Relaxed surfaces of Gd2O2Se3V2 (P3m1)

Miller indices refer to the conventional cell with roughly a = 3.8 Å, c = 12.9 Å. A slab's termination, or an adsorbate's site, needn't be the most stable one. Unless it was free, the lattice is the bulk crystal's, which may come from another functional.

A (10-14) slab (20 Gd, 20 O, 30 Se and 20 V atoms), relaxed in r2SCAN with the first 30 atoms held:
90
Lattice="7.6657 0 0 3.9839 18.5653 0 0 0 25.9021" pbc="T T F"
O 3.762 5.134 10.907
O 7.595 5.134 10.907
Se 3.818 11.377 10.968
Se 7.651 11.377 10.968
Gd 1.841 3.918 11.257
Gd 5.674 3.918 11.257
Se 5.779 14.207 12.327
Se 9.612 14.207 12.327
Gd 3.766 6.743 12.58
Gd 7.599 6.743 12.58
V 3.852 16.039 12.602
V 7.684 16.039 12.602
V 5.729 11.592 12.803
V 9.562 11.592 12.803
O 1.845 5.53 12.934
O 5.678 5.53 12.934
Se 5.772 17.865 12.884
Se 9.605 17.865 12.884
O 1.806 2.728 13.225
O 5.639 2.728 13.225
Se 5.695 8.97 13.286
Se 9.528 8.97 13.286
Gd 3.718 1.511 13.575
Gd 7.551 1.511 13.575
Se 3.823 11.8 14.645
Se 7.656 11.8 14.645
Gd 1.81 4.336 14.899
Gd 5.643 4.336 14.899
V 5.729 13.632 14.921
V 9.561 13.632 14.921
Se 1.905 0.357 7.669
Se 5.738 0.357 7.669
V 3.847 2.114 8.14
V 7.68 2.114 8.14
Se 1.898 3.98 8.185
Se 5.731 3.98 8.185
Gd 3.816 11.627 8.225
Gd 7.649 11.627 8.225
O 5.737 10.526 8.305
O 9.57 10.526 8.305
V 5.851 16.53 8.414
V 9.683 16.53 8.414
Se 5.761 13.897 8.486
Se 9.594 13.897 8.486
O 1.876 7.323 8.681
O 5.709 7.323 8.681
Gd 3.79 6.218 8.925
Gd 7.623 6.218 8.925
Gd 5.714 9.008 10.085
Gd 9.547 9.008 10.085
Se 3.924 16.632 10.051
Se 7.757 16.632 10.051
V 5.818 18.509 10.309
V 9.651 18.509 10.309
V 3.838 14.037 10.457
V 7.671 14.037 10.457
Se 3.747 1.686 10.633
Se 7.58 1.686 10.633
O 3.793 7.925 10.618
O 7.626 7.925 10.618
V 3.78 9.195 15.129
V 7.612 9.195 15.129
Se 3.817 15.481 15.13
Se 7.65 15.481 15.13
O 3.723 3.166 15.207
O 7.556 3.166 15.207
O 3.7 0.377 15.568
O 7.533 0.377 15.568
Se 3.705 6.634 15.569
Se 7.538 6.634 15.569
Gd 5.763 17.884 16.118
Gd 9.596 17.884 16.118
Se 5.692 9.374 17.092
Se 9.524 9.374 17.092
V 3.771 11.17 17.117
V 7.604 11.17 17.117
Gd 3.707 2.129 17.238
Gd 7.54 2.129 17.238
V 1.774 6.735 17.214
V 5.607 6.735 17.214
O 1.79 1.013 17.498
O 5.623 1.013 17.498
Se 5.71 12.955 17.65
Se 9.543 12.955 17.65
Gd 3.819 15.18 17.833
Gd 7.652 15.18 17.832
O 5.732 16.316 17.828
O 9.565 16.316 17.828
Se 1.798 4.333 17.911
Se 5.631 4.333 17.911

A (11-20) slab (24 Gd, 24 O, 36 Se and 24 V atoms), relaxed in r2SCAN:
108
Lattice="6.6159 0 0 -0.0154 25.7592 0 0 0 25.0602" pbc="T T F"
Se 0.184 3.432 7.516
Se 6.574 9.469 7.54
Se 0.176 16.311 7.516
Se 6.567 22.349 7.54
Se 4.144 6.505 7.56
Se 4.137 19.385 7.56
O 4.419 0.81 7.805
Gd 2.284 1.363 7.848
Gd 4.413 11.496 7.847
O 2.289 12.05 7.821
O 4.411 13.69 7.806
Gd 2.276 14.243 7.848
Gd 4.405 24.376 7.847
O 2.281 24.93 7.821
V 2.156 4.976 8.049
V 2.03 8 8.01
V 2.148 17.856 8.049
V 2.022 20.88 8.01
V 5.483 4.991 9.428
V 5.446 7.936 9.434
V 5.475 17.871 9.428
V 5.438 20.816 9.434
Gd 5.579 1.489 9.561
Gd 1.105 11.38 9.575
Gd 5.571 14.369 9.561
Gd 1.098 24.26 9.575
O 1.155 0.859 9.672
Se 3.354 3.482 9.678
Se 1.022 6.467 9.732
Se 3.315 9.41 9.675
O 5.515 12.01 9.675
O 1.148 13.738 9.672
Se 3.346 16.362 9.678
Se 1.014 19.347 9.732
Se 3.307 22.289 9.675
O 5.507 24.89 9.675
Se 0.009 3.544 11.51
Se 4.422 6.447 11.478
Se 6.592 9.364 11.518
Se 0.001 16.423 11.51
Se 4.414 19.326 11.478
Se 6.584 22.243 11.518
O 4.443 0.888 11.553
Gd 2.234 1.447 11.605
Gd 4.419 11.441 11.605
O 2.213 12.008 11.571
O 4.436 13.767 11.553
Gd 2.227 14.327 11.605
Gd 4.411 24.32 11.605
O 2.205 24.887 11.571
V 2.208 4.991 11.65
V 2.19 7.911 11.653
V 2.2 17.871 11.65
V 2.183 20.79 11.653
V 5.516 4.991 13.41
V 5.498 7.911 13.407
V 5.508 17.871 13.41
V 5.491 20.79 13.407
O 1.135 0.888 13.507
Gd 5.542 1.447 13.455
Se 3.284 9.364 13.542
Gd 1.111 11.441 13.455
O 5.521 12.008 13.489
O 1.128 13.767 13.507
Gd 5.535 14.327 13.455
Se 3.276 22.243 13.542
Gd 1.103 24.32 13.455
O 5.513 24.887 13.489
Se 3.317 3.544 13.55
Se 1.114 6.447 13.583
Se 3.309 16.423 13.55
Se 1.107 19.326 13.583
Se 4.33 6.467 15.328
Se 4.322 19.347 15.329
O 4.463 0.858 15.388
Se 0.046 3.482 15.382
Se 0.007 9.41 15.385
O 2.207 12.01 15.385
O 4.455 13.738 15.388
Se 0.038 16.361 15.382
Se -0.001 22.289 15.385
O 2.199 24.89 15.385
Gd 2.271 1.489 15.499
Gd 4.413 11.38 15.485
Gd 2.263 14.369 15.499
Gd 4.406 24.26 15.485
V 2.175 4.991 15.632
V 2.138 7.936 15.626
V 2.167 17.871 15.632
V 2.13 20.816 15.626
V 5.464 4.976 17.011
V 5.456 17.856 17.011
V 5.338 8 17.05
V 5.33 20.88 17.05
Gd 5.592 1.363 17.212
Gd 1.105 11.496 17.214
O 5.596 12.05 17.239
Gd 5.584 14.243 17.213
Gd 1.097 24.375 17.213
O 5.589 24.93 17.239
O 1.111 0.81 17.254
O 1.103 13.69 17.255
Se 3.492 3.432 17.544
Se 0.836 6.505 17.5
Se 3.267 9.469 17.521
Se 3.484 16.311 17.544
Se 0.829 19.385 17.5
Se 3.259 22.348 17.52

A (0001) slab (4 Gd, 4 O, 6 Se and 4 V atoms), relaxed in r2SCAN with the first 8 atoms held:
18
Lattice="3.8721 0 0 0 6.6159 0 0 0 28.2596" pbc="T T F"
O 1.936 1.097 12.048
O 0 4.405 12.048
Gd 0 2.189 12.635
Gd 1.936 5.497 12.635
Se 1.936 3.291 14.689
Se 0 6.599 14.689
V 0 2.197 16.159
V 1.936 5.505 16.159
Se 1.936 3.203 7.849
Gd 0 4.261 9.629
Gd 1.936 1.154 9.778
O 1.936 5.582 10.175
O 0 2.098 10.359
Se 0 4.461 17.506
Se 1.936 1.057 17.79
V 1.936 5.171 18.926
V 0 2.509 19.122
Se 1.936 3.378 20.587

A (01-12) slab (16 Gd, 16 O, 24 Se and 16 V atoms, net moment 0.8 μB), relaxed in r2SCAN with the first 30 atoms held:
72
Lattice="7.6657 0 0 -0.0855 14.5087 0 0 0 26.6186" pbc="T T F"
O 1.813 2.82 11.729
O 5.646 2.82 11.729
Se 1.79 7.73 11.695
Se 5.623 7.73 11.695
O 3.729 4.876 11.926
O 7.562 4.876 11.926
V 3.701 9.55 12.011
V 7.534 9.55 12.011
Se 3.665 14.489 11.953
Se 7.498 14.489 11.953
Se 1.795 11.376 12.334
Se 5.628 11.376 12.334
Gd 3.725 2.81 12.995
Gd 7.558 2.81 12.995
Gd 3.694 6.42 13.63
Gd 7.527 6.42 13.63
V 1.745 13.699 13.623
V 5.577 13.699 13.623
O 3.69 4.358 14.696
O 7.522 4.358 14.696
Se 3.667 9.268 14.661
Se 7.5 9.268 14.661
Se 1.795 1.518 14.919
Se 5.628 1.518 14.919
O 1.773 6.415 14.893
O 5.606 6.415 14.893
V 1.745 11.089 14.977
V 5.578 11.089 14.977
Se 3.672 12.914 15.301
Se 7.505 12.914 15.301
Gd 7.617 3.338 7.828
Gd 3.715 3.377 7.871
V 1.899 10.81 8.159
V 5.753 10.764 8.247
Se 3.789 6.208 8.633
Se 7.616 6.196 8.614
O 7.596 1.531 8.884
O 3.745 1.564 8.937
O 1.812 3.49 8.937
O 5.701 3.485 8.864
Se 5.587 13.056 8.933
Se 1.75 13.031 8.97
V 1.88 7.856 9.146
V 5.726 7.901 9.122
Se 0.013 9.729 9.388
Se 3.782 9.732 9.364
Gd 1.834 1.262 10.018
Gd 5.672 1.261 9.995
V 3.69 12.169 10.598
V 7.506 12.184 10.593
Gd 1.813 4.895 10.726
Gd 5.652 4.882 10.699
Gd 1.778 4.272 15.971
Gd 5.608 4.273 15.971
V 7.526 0.753 16.648
V 3.693 0.748 16.657
Gd 1.761 7.973 16.673
Gd 5.592 7.973 16.673
Se 1.687 10.831 17.637
Se 5.526 10.832 17.637
O 1.773 5.802 17.7
O 5.589 5.803 17.702
O 7.51 7.68 17.744
O 3.677 7.688 17.764
V 3.598 12.577 17.751
V 7.432 12.595 17.757
Se 3.69 3.094 17.903
Se 7.523 3.088 17.895
Se 1.686 14.258 18.263
Se 5.518 14.258 18.263
Gd 3.681 5.773 18.719
Gd 7.515 5.763 18.705
